Relaxed surfaces of NdCa3Ni4 (R-3m)

Miller indices refer to the conventional cell with roughly a = 4.0 Å, c = 43.3 Å. A slab's termination, or an adsorbate's site, needn't be the most stable one. Unless it was free, the lattice is the bulk crystal's, which may come from another functional.

A (0001) slab (6 Ca, 2 Nd and 8 Ni atoms, net moment 0.3 μB), relaxed in r2SCAN with the first 10 atoms held:
16
Lattice="3.9695 0 0 -1.9848 3.4377 0 0 0 41.1305" pbc="T T F"
Ni 1.985 1.146 13.613
Ni 0 2.292 13.607
Ca 0 0 15.496
Ca 1.985 1.146 18.875
Ca 0 2.292 22.255
Ni 0 0 24.144
Ni 1.985 1.146 24.138
Nd 0 2.292 26.123
Ni 0 0 28.108
Ni 1.985 1.146 28.102
Ca 0 0 7.808
Ni 1.985 1.146 9.611
Ni 0 2.292 9.61
Nd 0 0 11.633
Ca 0 2.292 29.988
Ca 0 0 33.301

A (01-18) slab (24 Ca, 8 Nd and 32 Ni atoms), relaxed in r2SCAN:
64
Lattice="3.9695 0 0 0 34.3011 0 0 0 25.9947" pbc="T T F"
Ca 0 3.115 7.861
Ca 0 20.266 7.861
Ni 1.985 1.05 8.051
Ni 1.985 18.201 8.051
Ca 1.985 6.62 8.701
Nd 1.985 15.386 8.744
Ca 1.985 23.77 8.701
Nd 1.985 32.536 8.744
Ni 0 13.25 8.798
Ni 0 30.401 8.798
Ni 0 0.462 8.906
Ni 0 17.612 8.906
Ca 0 10.347 9.375
Ca 0 27.498 9.375
Ni 1.985 12.521 9.6
Ni 1.985 29.671 9.6
Ca 1.985 1.446 10.8
Ni 0 16.354 10.79
Ca 1.985 18.597 10.8
Ni 0 33.504 10.79
Ni 1.985 11.155 11.419
Ni 1.985 28.306 11.419
Ca 0 4.866 11.526
Ca 0 22.017 11.526
Nd 0 13.493 11.565
Nd 0 30.643 11.565
Ni 1.985 15.784 11.741
Ni 1.985 32.935 11.741
Ca 1.985 8.359 12.256
Ni 0 10.551 12.345
Ca 1.985 25.509 12.256
Ni 0 27.701 12.345
Ni 1.985 14.563 13.65
Ni 1.985 31.713 13.65
Ca 0 16.755 13.739
Ca 0 33.906 13.739
Ni 0 9.329 14.254
Ni 0 26.48 14.254
Nd 1.985 11.621 14.43
Nd 1.985 28.771 14.43
Ca 1.985 3.097 14.468
Ca 1.985 20.247 14.468
Ni 0 13.958 14.576
Ni 0 31.109 14.576
Ca 0 6.517 15.195
Ni 1.985 8.76 15.205
Ca 0 23.667 15.195
Ni 1.985 25.911 15.205
Ni 0 12.593 16.395
Ni 0 29.743 16.395
Ca 1.985 14.766 16.62
Ca 1.985 31.917 16.62
Ni 1.985 7.501 17.088
Ni 1.985 24.652 17.088
Ni 1.985 11.863 17.197
Ni 1.985 29.014 17.197
Ca 0 1.343 17.294
Nd 0 9.728 17.251
Ca 0 18.494 17.294
Nd 0 26.878 17.251
Ni 0 6.913 17.943
Ni 0 24.063 17.943
Ca 1.985 4.848 18.134
Ca 1.985 21.998 18.134

A (01-15) slab (24 Ca, 8 Nd and 32 Ni atoms, net moment 1.5 μB), relaxed in r2SCAN with the first 26 atoms held:
64
Lattice="3.9695 0 0 0 31.1725 0 0 0 28.3081" pbc="T T F"
Ni 0 9.112 12.361
Ca 0 15.392 12.379
Ni 1.985 24.699 12.361
Ca 1.985 30.979 12.379
Ca 0 3.37 12.556
Ca 1.985 18.956 12.556
Ca 1.985 6.934 12.732
Ca 0 22.52 12.732
Ni 1.985 13.214 12.75
Ni 0 28.8 12.75
Ni 0 12.799 13.818
Ni 1.985 28.385 13.818
Nd 1.985 10.531 14.154
Nd 0 26.118 14.154
Ni 0 8.264 14.49
Ni 1.985 23.85 14.49
Ni 1.985 7.849 15.558
Ca 1.985 14.129 15.576
Ni 0 23.435 15.558
Ca 0 29.715 15.576
Ca 1.985 2.106 15.753
Ca 0 17.693 15.753
Ca 0 5.671 15.929
Ni 0 11.951 15.947
Ca 1.985 21.257 15.929
Ni 1.985 27.537 15.947
Nd 1.985 13.028 7.95
Ni 0 11.057 8.289
Ni 1.985 27.4 8.554
Ca 0 0.685 9.173
Ni 1.985 10.465 9.248
Ni 0 26.47 9.242
Ca 1.985 16.613 9.273
Ca 1.985 24.279 9.294
Ca 1.985 4.42 9.462
Ca 0 8.273 9.496
Ni 0 14.428 9.51
Ca 0 20.294 9.5
Ni 1.985 29.644 9.494
Ni 1.985 14.076 10.619
Ni 0 29.535 10.574
Nd 0 11.796 10.979
Ni 0 25.148 11.242
Nd 1.985 27.355 11.176
Ni 1.985 9.51 11.313
Ni 0 27.139 16.995
Nd 0 9.294 17.132
Ni 1.985 11.501 17.066
Nd 1.985 24.853 17.329
Ni 1.985 7.114 17.735
Ni 0 22.573 17.689
Ca 0 1.057 18.847
Ni 0 7.005 18.814
Ca 1.985 16.355 18.808
Ni 1.985 22.221 18.798
Ca 1.985 28.376 18.812
Ca 0 12.37 19.014
Ca 0 20.036 19.036
Ca 1.985 4.792 19.135
Ni 1.985 10.18 19.066
Ni 0 26.184 19.06
Ni 0 9.249 19.755
Ni 1.985 25.592 20.02
Nd 0 23.621 20.358

A (0 2 -2 13) slab (24 Ca, 8 Nd and 32 Ni atoms, net moment 1.2 μB), relaxed in r2SCAN with the first 24 atoms held:
64
Lattice="3.9695 0 0 1.9848 32.5934 0 0 0 27.6388" pbc="T T F"
Ca 3.97 22.481 11.582
Ni 3.97 28.215 11.952
Ca 1.985 26.011 12.107
Ni 1.985 16.229 12.235
Nd 3.97 13.94 12.346
Ni 1.985 11.65 12.458
Ca 1.985 1.869 12.586
Ni 1.985 32.259 12.741
Ca 3.97 5.399 13.111
Ni 3.97 11.132 13.48
Ca 1.985 8.928 13.636
Ni 3.97 31.741 13.763
Nd 1.985 29.451 13.875
Ni 3.97 27.161 13.987
Ca 3.97 17.38 14.114
Ni 1.985 15.176 14.27
Ca 1.985 20.91 14.64
Ni 1.985 26.643 15.009
Ca 3.97 24.439 15.165
Ni 3.97 14.658 15.292
Nd 1.985 12.369 15.404
Ni 3.97 10.079 15.516
Ca 3.97 0.298 15.643
Ni 3.97 30.687 15.799
Nd 1.985 32.532 7.943
Ca 3.97 20.395 8.041
Ni 3.97 30.543 8.091
Ni 1.985 18.33 8.356
Ca 1.985 23.959 8.628
Ca 3.97 27.663 9.014
Ni 1.985 29.866 8.993
Nd 1.985 15.556 9.327
Ni 3.97 17.811 9.252
Ni 1.985 1.178 9.638
Ca 3.97 3.363 9.594
Ni 3.97 13.429 9.609
Ca 1.985 6.917 10.173
Ca 3.97 10.595 10.534
Ni 1.985 12.798 10.485
Ni 3.97 0.723 10.706
Nd 3.97 31.016 10.841
Ni 1.985 28.715 10.952
Ca 1.985 18.963 11.062
Ni 3.97 16.721 11.239
Ca 1.985 3.824 16.152
Ni 1.985 9.59 16.511
Ca 3.97 7.35 16.666
Nd 3.97 27.926 16.716
Ni 1.985 30.131 16.868
Ni 1.985 25.694 17.1
Ca 1.985 15.73 17.201
Ni 3.97 13.527 17.271
Ca 3.97 19.576 17.621
Ni 1.985 12.894 18.142
Ni 3.97 25.479 18.164
Ca 1.985 23.271 18.301
Nd 3.97 10.755 18.419
Ni 1.985 8.487 18.488
Ni 1.985 28.613 18.726
Ca 3.97 30.791 18.891
Ca 3.97 2.24 19.062
Ni 3.97 27.618 19.321
Ni 3.97 7.982 19.383
Ca 1.985 5.881 19.637

A (0 1 -1 11) slab (24 Ca, 8 Nd and 32 Ni atoms, net moment 0.1 μB), relaxed in r2SCAN with the first 26 atoms held:
64
Lattice="3.9695 0 0 0 38.4181 0 0 0 25.0373" pbc="T T F"
Ca 0 2.919 10.736
Ca 1.985 22.128 10.736
Ca 1.985 11.779 10.848
Nd 0 16.953 10.792
Ca 0 30.988 10.848
Nd 1.985 36.162 10.792
Ni 0 13.956 11.223
Ni 1.985 19.203 11.23
Ni 1.985 33.165 11.223
Ni 0 38.412 11.23
Ca 1.985 6.221 12.089
Ca 0 25.43 12.089
Ni 0 12.447 12.948
Ni 1.985 31.656 12.948
Ni 1.985 17.695 12.955
Ni 0 36.904 12.955
Ca 1.985 0.663 13.33
Ca 0 19.872 13.33
Ca 0 9.523 13.442
Nd 1.985 14.697 13.386
Ca 1.985 28.732 13.442
Nd 0 33.907 13.386
Ni 1.985 11.7 13.817
Ni 0 16.947 13.824
Ni 0 30.909 13.817
Ni 1.985 36.157 13.824
Ni 0 2.953 7.958
Ni 0 17.106 8.007
Ni 1.985 22.163 7.958
Ni 1.985 36.315 8.007
Ca 1.985 5.033 8.141
Ca 0 24.242 8.141
Nd 0 0.03 8.243
Nd 1.985 19.239 8.243
Ca 0 14.187 8.275
Ca 1.985 33.397 8.275
Ni 1.985 2.234 8.705
Ni 1.985 16.268 8.713
Ni 0 21.443 8.705
Ni 0 35.477 8.713
Ca 0 8.411 9.513
Ca 1.985 27.62 9.513
Ni 1.985 14.66 10.343
Ni 0 33.869 10.343
Ni 1.985 0.704 10.375
Ni 0 19.913 10.375
Ca 0 4.101 14.62
Ca 1.985 23.31 14.62
Ni 1.985 10.186 15.494
Ni 0 15.371 15.473
Ni 0 29.395 15.494
Ni 1.985 34.58 15.473
Nd 0 12.411 15.929
Ca 1.985 17.54 15.945
Nd 1.985 31.62 15.929
Ca 0 36.749 15.945
Ca 1.985 7.387 16.077
Ca 0 26.597 16.077
Ni 0 9.479 16.237
Ni 1.985 14.557 16.172
Ni 1.985 28.688 16.237
Ni 0 33.766 16.172
Ca 1.985 1.867 17.036
Ca 0 21.076 17.036

A (02-27) slab (24 Ca, 8 Nd and 32 Ni atoms, net moment 0.4 μB), relaxed in r2SCAN with the first 24 atoms held:
64
Lattice="3.9695 0 0 1.9848 30.0792 0 0 0 28.2224" pbc="T T F"
Ni 3.97 17.1 12.13
Nd 0 0 12.155
Ni 1.985 12.98 12.179
Ni 3.97 27.86 12.73
Ca 3.97 10.853 12.78
Ca 1.985 7.291 12.983
Ca 3.97 3.728 13.186
Ni 1.985 16.8 13.236
Ni 1.985 1.602 13.787
Nd 3.97 14.581 13.811
Ni 1.985 27.561 13.836
Ni 1.985 12.362 14.386
Ca 3.97 25.434 14.437
Ca 1.985 21.872 14.64
Ca 3.97 18.309 14.843
Ni 3.97 1.302 14.893
Ni 1.985 16.183 15.444
Ni 3.97 12.063 15.493
Nd 3.97 29.162 15.468
Ni 1.985 26.943 16.043
Ca 1.985 9.937 16.093
Ca 3.97 6.374 16.296
Ca 1.985 2.811 16.5
Ni 3.97 15.883 16.55
Ca 3.97 27.129 8.02
Ni 1.985 15.191 8.092
Ca 3.969 19.635 8.12
Ca 1.985 23.493 8.171
Ni 3.969 2.878 8.283
Ni 1.985 17.514 8.732
Nd 1.985 0.918 8.886
Ni 3.97 14.368 8.895
Ca 1.985 12.184 9.187
Ni 1.985 28.758 9.446
Ca 1.985 4.527 9.72
Ca 3.97 8.318 9.784
Ni 3.97 17.498 9.828
Ni 3.969 2.459 10.485
Ni 3.97 28.473 10.513
Nd 1.985 15.459 10.718
Ni 3.97 13.286 11.021
Ca 1.985 26.31 11.15
Ca 1.985 19.125 11.328
Ca 3.97 22.683 11.368
Ni 1.985 2.192 11.587
Ni 3.97 0.844 17.137
Nd 1.985 13.647 17.108
Ni 3.97 26.612 17.199
Ni 3.97 11.418 17.701
Ca 3.97 21.085 17.819
Ca 1.985 17.284 18.223
Ni 1.985 0.477 18.316
Ca 1.985 24.821 18.374
Nd 1.985 28.435 18.383
Ni 3.97 15.141 18.699
Ni 1.985 11.178 18.842
Ca 3.969 9.03 19.306
Ca 1.985 5.325 19.472
Ni 3.97 26.715 19.612
Ni 1.985 14.648 19.714
Ca 3.969 1.32 20.193
Ni 3.969 29.019 20.224
Nd 3.97 12.725 20.253
Ni 1.985 27.255 20.672
